Relaxed point defects in BaF2 (Fm-3m)

Each is one defect in a periodic cell, named by the atoms that it adds and removes. Nearby atoms may have rearranged, and its site needn't be the most stable one. Unless it was free, the lattice is the bulk crystal's, which may come from another functional.

One Ba vacancy (Ba15F32, charge -1, atomic moments summing to 0.9 μB), loosely relaxed in r2SCAN+rVV10:
47
Lattice="-6.1631 6.1631 -6.1631 6.1631 6.1631 -6.1631 -6.1631 -6.1631 -6.1631" pbc="T T T"
F -4.635 1.536 -13.858
F -4.629 4.629 -13.855
Ba -3.077 3.083 -12.327
Ba -3.077 9.246 -12.327
F -4.637 -1.53 -10.791
F -7.687 1.533 -10.796
F -4.635 1.537 -10.791
F -7.692 4.631 -10.801
F -4.625 4.632 -10.801
F -1.533 4.637 -10.795
F -4.624 7.699 -10.802
F -1.529 7.691 -10.792
F -1.668 1.667 -10.659
F -1.673 -1.674 -10.649
Ba -9.245 0.001 -9.247
Ba -3.078 0.001 -9.244
Ba -6.16 3.086 -9.242
Ba 0.001 3.079 -9.249
Ba -3.08 6.164 -9.247
Ba 0.002 9.248 -9.248
F -7.824 -4.495 -7.828
F -7.829 4.493 -7.833
F -4.49 4.497 -7.833
F -4.487 7.836 -7.841
F -7.698 -1.526 -7.7
F -4.629 -1.527 -7.699
F -1.534 -1.534 -7.688
F -7.692 1.527 -7.697
F -4.626 1.527 -7.696
F -1.533 1.533 -7.691
F 1.533 1.534 -7.691
F -1.522 4.628 -7.701
F 1.529 4.631 -7.696
F -1.522 7.694 -7.7
Ba -3.082 -3.082 -6.164
Ba -6.161 0 -6.165
Ba 0.002 0.001 -6.163
Ba -3.08 3.081 -6.164
Ba 0.003 6.165 -6.165
F -4.629 -1.525 -4.63
F -4.624 1.527 -4.629
F -1.53 1.535 -4.635
F -1.522 4.629 -4.635
F -4.492 -4.491 -4.494
F -4.496 4.495 -4.499
Ba -3.075 0.001 -3.081
Ba 0.002 3.079 -3.079

One interstitial F atom (Ba16F33, charge +1), loosely relaxed in r2SCAN+rVV10:
49
Lattice="-6.1631 6.1631 -6.1631 6.1631 6.1631 -6.1631 -6.1631 -6.1631 -6.1631" pbc="T T T"
F -7.594 4.7 -13.979
F -4.621 1.545 -13.87
F -4.564 4.603 -13.868
Ba -9.038 3.142 -12.534
Ba -6.168 0.019 -12.294
Ba -3.078 3.065 -12.294
Ba -6.129 6.183 -12.33
F -4.623 -1.538 -10.785
F -10.786 -1.324 -10.79
F -10.782 0.707 -10.787
F -7.776 1.543 -10.785
F -4.621 1.543 -10.784
F -1.471 1.539 -10.788
F 1.548 2.366 -10.777
F 1.543 4.405 -10.78
F -4.623 4.624 -10.786
F -1.533 7.705 -10.784
F -1.541 10.767 -10.845
F -7.704 -1.561 -10.73
F -1.545 4.638 -10.731
Ba -3.078 0.018 -9.277
Ba -6.166 3.065 -9.277
Ba 0.041 9.264 -9.286
Ba -3.114 6.182 -9.241
Ba -9.035 -0.058 -9.036
Ba -0.207 3.142 -9.038
F 1.54 1.542 -7.774
F -1.456 7.7 -7.789
F -4.564 -1.524 -7.708
F -4.621 1.542 -7.695
F -4.68 4.603 -7.706
F 1.484 4.644 -7.7
F -4.626 -4.624 -7.632
F -7.597 -1.618 -7.598
F -7.614 1.545 -7.616
F -1.625 1.536 -7.619
F -1.649 4.699 -7.598
Ba 3.048 3.064 -6.166
Ba -6.119 -0.022 -6.119
Ba -3.12 3.101 -6.123
F -1.536 -1.52 -4.681
F -4.619 1.544 -4.62
F -1.544 1.543 -4.619
F 1.543 1.543 -4.621
Ba -3.123 -0.02 -3.123
Ba 0.034 3.064 -3.078
F -1.652 -1.621 -1.652
F -1.626 1.543 -1.627
Ba -0.209 -0.062 -0.21

One interstitial Ba atom (Ba17F32, charge +2), loosely relaxed in r2SCAN+rVV10:
49
Lattice="-6.1631 6.1631 -6.1631 6.1631 6.1631 -6.1631 -6.1631 -6.1631 -6.1631" pbc="T T T"
F -4.646 4.64 -16.923
F -7.682 1.567 -13.851
F -4.64 4.641 -13.899
F -4.595 7.679 -13.851
F -1.569 7.681 -13.851
F -7.684 4.591 -13.849
Ba -3.08 3.081 -12.594
Ba -9.245 3.078 -12.331
Ba -6.163 6.16 -12.332
Ba -3.082 9.242 -12.33
F -7.683 -1.523 -10.762
F -10.756 1.516 -10.811
F -7.732 1.519 -10.809
F -4.584 1.572 -10.756
F -1.576 1.574 -10.754
F -4.588 4.588 -10.75
F -1.576 4.581 -10.755
F -1.522 7.729 -10.812
F 1.52 7.679 -10.761
F -1.52 10.754 -10.809
Ba -3.08 -0.265 -9.248
Ba -9.245 -0.005 -9.25
Ba -6.423 3.08 -9.247
Ba -3.084 3.078 -9.249
Ba 0.266 3.079 -9.249
Ba -3.081 6.429 -9.248
Ba -0.002 9.242 -9.248
F -4.646 -4.595 -7.688
F -4.641 -1.572 -7.687
F -7.683 -1.522 -7.737
F -4.587 1.576 -7.741
F -1.575 1.573 -7.747
F -4.586 4.584 -7.744
F -1.58 4.585 -7.744
F 1.57 4.639 -7.688
F 4.591 4.641 -7.687
F 1.521 7.682 -7.735
Ba -6.165 -0.004 -6.167
Ba -6.163 6.159 -6.167
Ba -0.002 6.159 -6.169
Ba -3.083 3.081 -5.902
F -4.595 -1.524 -4.648
F -1.568 -1.523 -4.646
F -1.523 1.516 -4.598
F 1.52 1.567 -4.648
F 1.52 4.593 -4.646
Ba -3.083 -0.004 -3.085
Ba -0.002 3.08 -3.086
F -1.519 1.518 -1.574

F in place of one Ba atom (Ba15F33, charge -1), loosely relaxed in r2SCAN+rVV10:
48
Lattice="-6.1631 6.1631 -6.1631 6.1631 6.1631 -6.1631 -6.1631 -6.1631 -6.1631" pbc="T T T"
Ba -3.142 6.143 -15.466
F -1.572 4.668 -13.895
F -4.663 4.611 -13.85
Ba -3.053 3.044 -12.358
Ba -0.046 6.164 -12.371
F -7.674 1.498 -10.835
F -4.631 1.494 -10.83
F -4.633 4.603 -10.838
F -1.555 4.631 -10.821
F -1.561 7.644 -10.797
F -4.673 7.651 -10.796
F -1.666 1.625 -10.704
F 1.662 1.667 -10.66
F -1.743 10.577 -10.682
F 1.656 10.631 -10.663
F -7.736 4.588 -10.626
Ba -3.05 -0.032 -9.287
Ba -6.072 2.998 -9.326
Ba -0.025 3.02 -9.307
Ba 2.994 6.248 -9.33
Ba -0.03 9.269 -9.28
Ba -3.126 6.135 -9.21
F -4.543 4.441 -7.879
F -1.572 -1.567 -7.663
F -4.659 -1.529 -7.718
F -4.632 1.483 -7.722
F -1.555 1.505 -7.696
F 1.488 1.494 -7.675
F -7.733 1.699 -7.734
F -1.502 4.594 -7.735
F 1.691 4.585 -7.74
F -1.531 7.667 -7.713
F 1.482 7.687 -7.718
F -7.312 4.984 -7.353
F 5.694 5.881 -6.473
Ba -3.145 -3.141 -6.186
Ba -0.047 -0.045 -6.161
Ba -3.122 3.112 -6.189
Ba -0.002 6.118 -6.208
Ba 2.995 2.995 -6.077
F -4.675 -1.51 -4.674
F -4.672 1.525 -4.671
F -1.56 1.527 -4.681
F -1.527 4.614 -4.661
F 1.487 4.607 -4.64
Ba -0.031 3.046 -3.056
F -1.755 1.656 -1.756
F 1.64 1.65 -1.684

F in place of one Ba atom (Ba15F33, charge -3), loosely relaxed in r2SCAN+rVV10:
48
Lattice="-6.1631 6.1631 -6.1631 6.1631 6.1631 -6.1631 -6.1631 -6.1631 -6.1631" pbc="T T T"
F -4.389 4.488 -16.714
Ba -6.121 3.141 -15.375
Ba -3.085 6.328 -15.403
F -1.699 1.778 -14.02
F -7.646 1.578 -13.804
F -4.605 1.571 -13.805
F -4.589 4.684 -13.805
F -1.512 4.719 -13.835
F -1.435 7.674 -13.756
Ba -6.125 0.05 -12.275
Ba -3.027 3.115 -12.279
Ba 0.044 6.207 -12.28
F -4.601 -1.479 -10.756
F -7.602 1.528 -10.799
F -4.596 4.684 -10.762
F 1.521 4.731 -10.802
F -1.483 7.731 -10.759
F -7.642 -1.478 -10.748
F -4.631 1.605 -10.718
F -1.48 4.687 -10.748
F 1.601 7.695 -10.718
F -1.691 -1.686 -10.556
F -1.673 1.773 -10.555
Ba -6.12 -3.049 -9.186
Ba -3.026 0.049 -9.213
Ba 0.163 3.082 -9.243
F 3.152 3.169 -9.158
Ba -3.052 6.213 -9.189
Ba -6.256 3.18 -9.146
Ba 3.175 6.076 -9.146
F -4.389 4.469 -7.856
F -4.399 -4.396 -7.83
F -1.451 4.66 -7.671
F -4.588 -1.48 -7.64
F -1.513 -1.506 -7.608
F 1.522 1.527 -7.596
F -4.599 1.565 -7.643
F -1.481 1.579 -7.64
F 1.503 4.734 -7.588
F 4.774 4.782 -7.547
Ba 3.176 3.18 -6.251
Ba 0.047 0.049 -6.121
Ba -3.05 3.137 -6.115
Ba -3.086 -3.079 -5.998
F -1.434 -1.431 -4.651
F -4.649 -4.65 -4.649
F -1.482 1.57 -4.601
F 1.603 1.607 -4.628

F in place of one Ba atom (Ba15F33, charge -2, atomic moments summing to 0.9 μB), relaxed in r2SCAN+rVV10:
48
Lattice="-6.1631 6.1631 -6.1631 6.1631 6.1631 -6.1631 -6.1631 -6.1631 -6.1631" pbc="T T T"
F -4.414 4.555 -16.736
Ba -6.122 3.163 -15.396
F -1.658 1.69 -13.981
F -7.628 1.591 -13.822
F -4.612 1.591 -13.826
F -4.576 4.67 -13.789
F -1.486 4.679 -13.805
F -1.441 7.702 -13.762
Ba -6.122 0.049 -12.278
Ba -9.187 3.137 -12.267
Ba -3.005 3.089 -12.281
Ba 0.044 6.208 -12.278
F -7.618 1.536 -10.791
F -4.59 1.575 -10.752
F -4.577 4.665 -10.77
F 1.532 4.713 -10.791
F -7.629 -1.495 -10.736
F -4.613 -1.499 -10.735
F -1.499 4.701 -10.736
F -1.505 7.721 -10.739
F -1.664 -1.658 -10.63
F -1.612 1.755 -10.571
F 1.77 1.776 -10.55
Ba -6.122 -3.07 -9.164
Ba -3.006 0.047 -9.237
Ba -9.187 0.059 -9.189
Ba -6.127 3.103 -9.223
Ba 0.055 3.144 -9.184
Ba -3.072 6.21 -9.16
Ba 3.099 6.206 -9.217
F 3.176 3.181 -9.145
F -4.409 -4.405 -7.778
F -4.475 4.506 -7.82
F 4.487 4.491 -7.836
F -4.576 -1.464 -7.656
F -4.578 1.557 -7.662
F -1.486 -1.478 -7.646
F 1.533 1.538 -7.615
F -1.498 1.59 -7.625
F -1.489 4.681 -7.645
F 1.535 4.727 -7.599
Ba 0.044 0.048 -6.118
Ba 3.099 3.11 -6.121
Ba -3.072 3.167 -6.116
F -1.441 -1.437 -4.622
F -4.594 1.578 -4.593
F -1.504 1.588 -4.606
F 1.57 1.571 -4.588

Ba in place of one F atom (Ba17F31, charge +1), loosely relaxed in r2SCAN+rVV10:
48
Lattice="-6.1631 6.1631 -6.1631 6.1631 6.1631 -6.1631 -6.1631 -6.1631 -6.1631" pbc="T T T"
F -7.63 4.686 -16.938
Ba -6.031 6.275 -15.519
F -4.588 1.54 -13.857
F -4.631 4.677 -13.924
F -4.658 7.664 -13.821
Ba -3.057 3.096 -12.34
F -7.58 1.571 -10.823
F -4.615 1.567 -10.808
F -4.589 4.614 -10.783
F -1.551 4.682 -10.829
F -1.549 7.705 -10.82
F -1.584 1.508 -10.741
F 1.513 10.742 -10.742
Ba -8.959 0.028 -9.275
Ba -6.143 3.097 -9.262
Ba 0.025 3.375 -9.279
Ba -3.066 6.184 -9.265
Ba -3.28 -0.006 -9.235
Ba -0.012 9.034 -9.233
F -1.498 -1.485 -7.756
F -1.472 1.525 -7.766
F -4.581 4.615 -7.755
F -7.638 -1.565 -7.68
F -4.642 -1.546 -7.696
F -7.653 1.575 -7.702
F -4.621 1.578 -7.699
F -1.574 4.682 -7.673
F 1.577 4.673 -7.698
F -1.55 7.683 -7.692
Ba -6.145 0.026 -6.184
Ba -3.068 3.105 -6.175
Ba 3.095 3.095 -6.186
Ba 0.023 6.18 -6.18
Ba -3.105 -3.103 -6.144
Ba -0.014 -0.011 -5.95
F -4.596 -1.419 -4.657
F -1.483 4.615 -4.66
F 1.544 4.621 -4.656
F -1.557 -1.555 -4.603
F -4.598 1.549 -4.645
F -1.551 1.577 -4.62
F 1.564 1.565 -4.629
Ba -3.067 0.022 -3.098
Ba 0.022 3.101 -3.104
F 1.575 1.576 -1.663
F -1.574 -1.572 -1.603
F -1.547 1.586 -1.595
Ba 0.029 0.036 -0.294

Ba in place of one F atom (Ba17F31, charge +3), relaxed in r2SCAN+rVV10:
48
Lattice="-6.1631 6.1631 -6.1631 6.1631 6.1631 -6.1631 -6.1631 -6.1631 -6.1631" pbc="T T T"
F -7.63 4.688 -16.947
F -7.694 1.55 -13.874
F -4.602 1.535 -13.854
F -4.623 4.689 -13.942
Ba -6.167 0.04 -12.3
Ba -3.057 3.085 -12.329
F -10.733 -1.22 -10.844
F -7.826 1.567 -10.808
F -4.617 1.578 -10.817
F -1.222 1.593 -10.841
F -7.69 4.634 -10.791
F -4.603 4.615 -10.779
F -1.59 4.698 -10.792
F -1.552 7.697 -10.804
Ba -3.349 0.024 -9.264
Ba 0.018 0.017 -9.264
Ba -6.167 3.056 -9.282
Ba 0.023 8.975 -9.266
Ba -3.105 6.201 -9.24
Ba -8.852 -0.096 -9.147
Ba -0.096 3.475 -9.145
F 1.595 1.595 -8.022
F -1.449 -1.444 -7.796
F -1.47 1.539 -7.776
F -4.616 4.572 -7.782
F -4.614 -1.531 -7.714
F -7.624 1.548 -7.651
F -4.63 1.563 -7.69
F -4.601 -4.598 -7.585
F -7.591 -1.615 -7.632
F -1.616 4.737 -7.63
F 1.549 4.702 -7.649
Ba -2.979 -2.978 -6.265
Ba -3.079 3.106 -6.166
Ba 3.086 3.085 -6.186
Ba -6.124 -0.005 -6.137
Ba 0.022 0.025 -5.897
F -4.585 1.543 -4.656
F -4.598 -1.663 -4.647
F -1.553 1.563 -4.614
F 1.575 1.577 -4.625
F -1.463 4.572 -4.628
F 1.534 4.615 -4.64
Ba -3.108 -0.004 -3.119
Ba 0.037 3.058 -3.076
F -1.616 -1.618 -1.658
F -1.592 1.545 -1.619
Ba -0.098 -0.099 -0.394

Ba in place of one F atom (Ba17F31, charge -1, atomic moments summing to 0.8 μB), loosely relaxed in r2SCAN+rVV10:
48
Lattice="-6.1631 6.1631 -6.1631 6.1631 6.1631 -6.1631 -6.1631 -6.1631 -6.1631" pbc="T T T"
F -10.659 1.65 -13.973
F -1.612 1.64 -13.885
F -4.61 4.671 -13.923
F -7.762 1.576 -13.806
F -4.527 1.576 -13.81
F -4.627 7.65 -13.802
Ba -3.061 3.095 -12.337
Ba 0.015 6.185 -12.271
Ba -3.07 9.255 -12.343
Ba -6.159 6.162 -12.04
F -1.615 4.643 -10.879
F -1.597 7.745 -10.867
F -1.514 -1.49 -10.779
F -7.558 1.566 -10.817
F -4.647 1.566 -10.808
F -7.763 4.558 -10.816
F -4.526 4.569 -10.817
F -4.536 7.777 -10.82
F -1.65 1.49 -10.746
F 1.541 10.725 -10.731
Ba 0.091 0.114 -9.359
Ba -8.953 0.019 -9.27
Ba -6.148 3.175 -9.265
Ba 0.036 3.481 -9.271
Ba -3.053 6.182 -9.261
Ba -3.322 -0.007 -9.233
Ba 0.009 8.964 -9.243
F -1.509 -1.476 -7.756
F -1.52 1.533 -7.758
F -7.622 -1.569 -7.676
F -4.669 -1.546 -7.696
F -7.634 1.572 -7.7
F -4.653 1.577 -7.697
F 4.532 4.535 -7.729
F -4.515 4.555 -7.725
F -1.632 4.647 -7.618
F 1.652 4.65 -7.629
Ba -6.126 6.195 -6.562
Ba 0.014 6.183 -6.258
Ba -3.067 3.099 -6.174
Ba -3.102 -3.103 -6.142
F -4.498 -1.437 -4.731
F -4.532 1.574 -4.698
F -1.599 1.624 -4.658
F -1.465 4.61 -4.658
F 1.512 4.62 -4.653
Ba -3.052 0.019 -3.098
Ba 0.017 3.025 -3.102

Ba in place of one F atom (Ba17F31, charge -3), loosely relaxed in r2SCAN+rVV10:
48
Lattice="-6.1631 6.1631 -6.1631 6.1631 6.1631 -6.1631 -6.1631 -6.1631 -6.1631" pbc="T T T"
Ba -5.458 6.834 -16.087
Ba -6.244 3.069 -15.319
F -4.603 1.586 -13.838
F -4.524 4.58 -13.836
F -7.821 4.495 -13.735
Ba -6.155 0.057 -12.293
Ba -2.947 3.053 -12.296
Ba -6.244 6.076 -12.313
F -7.495 1.648 -10.888
F -4.548 1.542 -10.775
F -4.604 4.598 -10.826
F -1.596 4.778 -10.809
F 1.538 4.885 -10.78
F -1.545 7.755 -10.803
F 1.526 7.764 -10.766
F -1.742 1.415 -10.665
F 1.409 10.565 -10.694
Ba -6.159 3.052 -9.295
Ba -3.088 6.22 -9.28
Ba -3.106 -0.091 -9.155
Ba -8.865 -0.048 -9.194
Ba -0.036 3.424 -9.167
F -4.578 4.542 -7.901
F -4.633 -1.579 -7.673
F -4.578 1.565 -7.696
F -1.589 1.605 -7.668
F -1.597 4.789 -7.66
F -1.554 7.675 -7.698
F -7.551 -1.616 -7.632
F -7.545 1.603 -7.593
F 1.589 4.824 -7.617
F 1.407 1.447 -7.493
Ba -6.198 6.085 -6.509
Ba 3.047 3.061 -6.278
Ba -6.109 0.02 -6.163
Ba -3.11 3.201 -6.146
Ba -3.309 -3.271 -5.974
F 1.518 1.524 -4.685
F -1.544 1.568 -4.664
F -1.378 4.525 -4.681
F 4.584 4.584 -4.698
F -1.548 -1.543 -4.59
F 1.594 4.612 -4.642
Ba -3.085 0.032 -3.136
Ba 0.05 3.081 -3.102
F 1.534 1.534 -1.806
F -1.603 -1.592 -1.698
F -1.599 1.561 -1.695

Ba in place of one F atom (Ba17F31, charge +2, atomic moments summing to 0.3 μB), relaxed in r2SCAN+rVV10:
48
Lattice="-6.1631 6.1631 -6.1631 6.1631 6.1631 -6.1631 -6.1631 -6.1631 -6.1631" pbc="T T T"
F -7.632 4.687 -16.936
F -4.638 4.677 -16.931
F -7.704 1.539 -13.863
F -4.636 4.687 -13.936
Ba -6.145 0.024 -12.334
Ba -3.066 3.097 -12.34
F -1.489 1.525 -10.763
F -7.669 1.57 -10.819
F -4.626 1.576 -10.816
F -4.59 4.62 -10.778
F -1.552 4.675 -10.817
F -1.543 7.699 -10.818
Ba -3.321 0.015 -9.255
Ba 0.056 0.056 -9.299
Ba -6.147 3.09 -9.267
Ba -3.072 6.188 -9.261
Ba 0.015 9.005 -9.258
Ba -8.924 -0.015 -9.233
Ba -0.015 3.403 -9.23
F -1.472 -1.467 -7.774
F -1.474 1.526 -7.769
F 1.52 1.525 -7.755
F -4.587 4.61 -7.756
F -7.64 -1.566 -7.681
F -4.624 -1.544 -7.7
F -7.653 1.569 -7.694
F -4.63 1.575 -7.698
F -1.566 4.69 -7.678
F 1.571 4.674 -7.692
F 1.574 7.698 -7.698
Ba -6.176 6.148 -6.485
Ba -3.054 -3.054 -6.191
Ba -6.14 0.017 -6.173
Ba -3.066 3.097 -6.177
Ba 3.096 3.096 -6.178
Ba 0.011 0.014 -5.922
F -4.595 -1.505 -4.654
F -4.587 1.536 -4.655
F -1.486 4.61 -4.655
F 1.536 4.621 -4.654
F -1.544 -1.545 -4.619
F -1.547 1.575 -4.613
F 1.575 1.575 -4.618
Ba -3.074 0.017 -3.104
Ba 0.024 3.091 -3.098
F -1.568 -1.567 -1.609
F -1.55 1.573 -1.591
F 1.571 1.572 -1.577

Ba in place of one F atom (Ba17F31, charge -2, atomic moments summing to 1.1 μB), loosely relaxed in r2SCAN+rVV10:
48
Lattice="-6.1631 6.1631 -6.1631 6.1631 6.1631 -6.1631 -6.1631 -6.1631 -6.1631" pbc="T T T"
Ba -6.058 6.26 -15.504
F -4.629 4.637 -13.909
F -7.765 1.58 -13.794
F -4.532 1.571 -13.802
F -4.637 7.552 -13.718
Ba -3.077 9.243 -12.384
Ba -3.009 3.089 -12.334
Ba 0.003 6.146 -12.281
Ba -6.159 6.156 -12.024
F -7.743 4.557 -10.851
F -1.669 4.704 -10.861
F -1.601 7.745 -10.871
F -1.505 -1.497 -10.767
F -7.492 1.549 -10.842
F -4.644 1.569 -10.808
F -4.528 4.55 -10.81
F -4.539 7.785 -10.807
F -1.686 1.441 -10.708
F 1.544 10.691 -10.696
Ba 0.098 3.485 -9.358
Ba -8.973 0.086 -9.307
Ba -6.184 3.184 -9.252
Ba -3.05 6.179 -9.253
Ba -3.317 -0.014 -9.24
Ba 0.004 8.951 -9.239
F -4.45 7.799 -7.871
F -1.516 -1.476 -7.754
F -1.51 1.524 -7.76
F 4.485 7.782 -7.786
F -7.681 -1.513 -7.722
F -4.655 -1.517 -7.727
F -7.596 1.554 -7.679
F -4.648 1.58 -7.704
F -4.519 4.563 -7.72
F -1.608 4.622 -7.651
F 4.569 4.579 -7.664
F 1.634 4.685 -7.596
Ba 0.009 6.172 -6.264
Ba -3.065 3.105 -6.174
Ba -3.183 -3.145 -6.074
F -4.447 -1.312 -4.778
F -4.539 1.571 -4.701
F -1.605 1.623 -4.653
F -1.464 4.615 -4.659
F 1.508 4.614 -4.653
Ba -3.049 -0.026 -3.093
Ba 0.006 3.035 -3.058
Ba 0.055 0.112 -0.4

One F vacancy (Ba36F71, charge +1), relaxed in r2SCAN+rVV10:
107
Lattice="0 -6.1631 12.3262 12.3262 0 6.1631 -6.1631 12.3262 0" pbc="T T T"
F -1.544 7.698 1.539
F -4.619 10.952 1.541
F -1.559 4.644 1.56
Ba -3.115 6.195 3.089
Ba 0.02 9.208 3.08
Ba 3.183 -0.104 3.18
Ba -0.097 3.184 3.179
F 1.543 1.542 4.437
F 1.556 -1.55 4.641
F 4.64 1.523 4.629
F 7.71 1.543 4.618
F -1.548 1.566 4.643
F 1.524 4.634 4.637
F 4.622 4.615 4.608
F -4.635 7.724 4.641
F -1.546 7.704 4.634
F 1.54 7.669 4.617
F 4.61 7.68 4.607
F 1.541 10.773 4.618
F -1.577 4.659 4.658
F -1.504 10.748 4.66
Ba 3.091 3.088 6.147
Ba -0.002 -0.001 6.158
Ba 6.199 0.002 6.182
Ba 9.255 3.089 6.159
Ba -0.006 6.178 6.2
Ba 6.165 6.157 6.16
Ba -3.083 9.226 6.2
Ba 3.066 9.208 6.157
F 1.538 -1.538 7.71
F 4.634 -1.536 7.705
F 7.738 -1.535 7.703
F -1.537 1.54 7.703
F 7.759 1.548 7.709
F 10.974 1.546 7.704
F 1.541 1.552 7.654
F 4.639 1.552 7.685
F -1.556 4.633 7.728
F 1.542 4.613 7.701
F 4.616 4.617 7.688
F 7.715 4.631 7.699
F -1.547 7.704 7.738
F 1.545 7.7 7.708
F 4.632 7.705 7.704
F 7.693 7.749 7.702
F 4.612 10.77 7.686
F -4.631 7.698 7.759
Ba 3.088 0.032 9.213
Ba 9.272 0.008 9.247
Ba -0.002 3.079 9.248
Ba 6.169 3.096 9.24
Ba 0.037 9.251 9.229
Ba -0.008 -3.078 9.255
Ba -3.09 6.161 9.272
Ba 3.088 6.156 9.25
Ba 6.156 9.257 9.254
F 4.657 -1.506 10.749
F -1.534 -1.548 10.793
F 1.559 -1.528 10.771
F 7.728 -1.526 10.773
F 10.793 -1.528 10.784
F -1.543 1.538 10.799
F 1.536 1.531 10.775
F 4.631 1.544 10.774
F 7.726 1.555 10.773
F -4.645 4.6 10.777
F -1.553 4.623 10.791
F 1.526 4.628 10.787
F 4.624 4.62 10.786
F 7.7 4.634 10.794
F -1.526 7.723 10.774
F 1.539 7.703 10.795
F 4.625 7.718 10.78
F 1.538 -4.623 10.974
Ba 3.18 -2.983 12.229
Ba 9.249 -3.079 12.328
Ba -0.005 -0.007 12.318
Ba 6.195 0.024 12.314
Ba -3.079 3.083 12.322
Ba 3.077 3.077 12.311
Ba -0.014 6.153 12.318
Ba 6.148 6.167 12.332
Ba 9.221 3.093 12.359
F 4.644 -1.532 13.845
F 4.442 -4.626 13.864
F 7.656 -4.624 13.855
F 1.537 -1.715 13.862
F 7.703 -1.545 13.867
F 10.803 -1.539 13.868
F 1.546 1.489 13.86
F 4.61 1.52 13.852
F 7.709 1.536 13.871
F -1.528 4.598 13.884
F 1.522 4.605 13.855
F 4.611 4.614 13.864
F 7.69 4.634 13.889
F 4.613 7.709 13.878
Ba 6.16 -3.08 15.409
Ba 3.084 -0.026 15.4
Ba 9.248 -0.004 15.41
Ba 6.151 3.049 15.384
Ba 3.051 6.156 15.377
F 10.771 -4.643 16.937
F 7.706 -1.557 16.947
F 4.586 4.588 16.914
F 7.704 1.539 16.952
Ba 6.066 6.062 18.394

One interstitial F atom (Ba36F73, charge -1), relaxed in r2SCAN+rVV10:
109
Lattice="0 -6.1631 12.3262 12.3262 0 6.1631 -6.1631 12.3262 0" pbc="T T T"
F -1.546 7.704 1.534
F -4.616 10.785 1.528
F 1.534 1.546 1.558
F -1.54 4.616 1.55
Ba 3.091 -0.016 3.063
Ba -0.013 3.084 3.113
Ba -3.081 6.164 3.082
Ba -0.014 9.25 3.057
F 1.567 -1.569 4.602
F -1.547 1.543 4.635
F 1.554 1.531 4.613
F 4.624 1.541 4.624
F 7.71 1.537 4.625
F -1.544 4.627 4.631
F 1.558 4.63 4.617
F 4.612 4.61 4.635
F -4.624 7.71 4.613
F -1.537 7.712 4.612
F 1.561 7.731 4.592
F 4.634 7.71 4.621
F -1.538 10.78 4.628
F 1.536 10.788 4.618
Ba 0.023 -0.027 6.135
Ba 9.24 3.107 6.149
Ba 0.028 6.188 6.135
Ba 3.1 9.253 6.146
Ba 6.163 0 6.163
Ba 12.304 0.026 6.19
Ba 3.062 3.073 6.181
Ba 6.136 6.141 6.191
Ba -3.077 9.219 6.178
Ba -3.079 3.084 6.301
F -1.451 1.455 7.613
F -1.451 4.713 7.615
F 1.548 -1.552 7.699
F 4.617 -1.536 7.702
F 7.703 -1.54 7.703
F 1.526 1.541 7.706
F 4.627 1.538 7.71
F 7.702 1.546 7.699
F 10.761 1.568 7.723
F 1.527 4.618 7.706
F 4.602 4.597 7.734
F 7.7 4.615 7.715
F -4.622 7.695 7.71
F -1.543 7.691 7.707
F 1.55 7.718 7.693
F 4.606 7.698 7.709
F 7.708 7.701 7.694
F 4.609 10.796 7.712
Ba 0 -3.082 9.245
Ba 3.056 0.014 9.24
F -3.075 3.082 9.246
Ba -0.141 3.084 9.247
Ba -3.083 6.022 9.247
Ba 3.05 6.151 9.248
Ba -0.017 9.226 9.236
Ba 6.176 9.243 9.213
Ba 9.236 0.017 9.264
Ba 6.177 3.077 9.27
F 1.538 -4.635 10.781
F 4.593 -1.561 10.759
F -1.542 -1.533 10.779
F 1.547 -1.55 10.787
F 7.693 -1.549 10.772
F 10.793 -1.546 10.768
F 1.534 1.546 10.786
F 4.61 1.537 10.777
F 7.704 1.543 10.8
F 1.532 4.619 10.79
F 4.613 4.623 10.779
F 7.709 4.623 10.791
F -1.542 7.691 10.781
F 1.547 7.722 10.793
F 4.599 7.728 10.762
F -1.453 1.454 10.875
F -4.713 4.707 10.873
F -1.453 4.712 10.878
Ba -3.084 3.079 12.186
Ba 3.079 -3.113 12.314
Ba 9.248 -3.049 12.339
Ba 6.135 -0.027 12.303
Ba 3.081 3.082 12.326
Ba 6.138 6.188 12.302
Ba 0.025 -0.025 12.352
Ba 0.028 6.191 12.351
F 7.615 1.454 13.776
F 7.616 4.707 13.779
F 4.634 -4.612 13.881
F 7.733 -4.6 13.894
F 1.564 -1.564 13.892
F 4.617 -1.557 13.86
F 7.706 -1.527 13.873
F 10.79 -1.529 13.871
F 1.55 1.541 13.873
F 4.63 1.545 13.862
F -1.541 4.621 13.854
F 1.553 4.627 13.877
F 4.628 4.618 13.867
F 4.616 7.714 13.867
Ba 6.18 -3.061 15.418
Ba 3.112 0.013 15.405
Ba 9.247 0.142 15.406
Ba 6.299 3.08 15.405
Ba 3.106 6.15 15.413
F 7.706 -1.525 16.948
F 4.636 4.622 16.947
F 10.779 -4.611 16.953
F 7.613 1.453 17.034
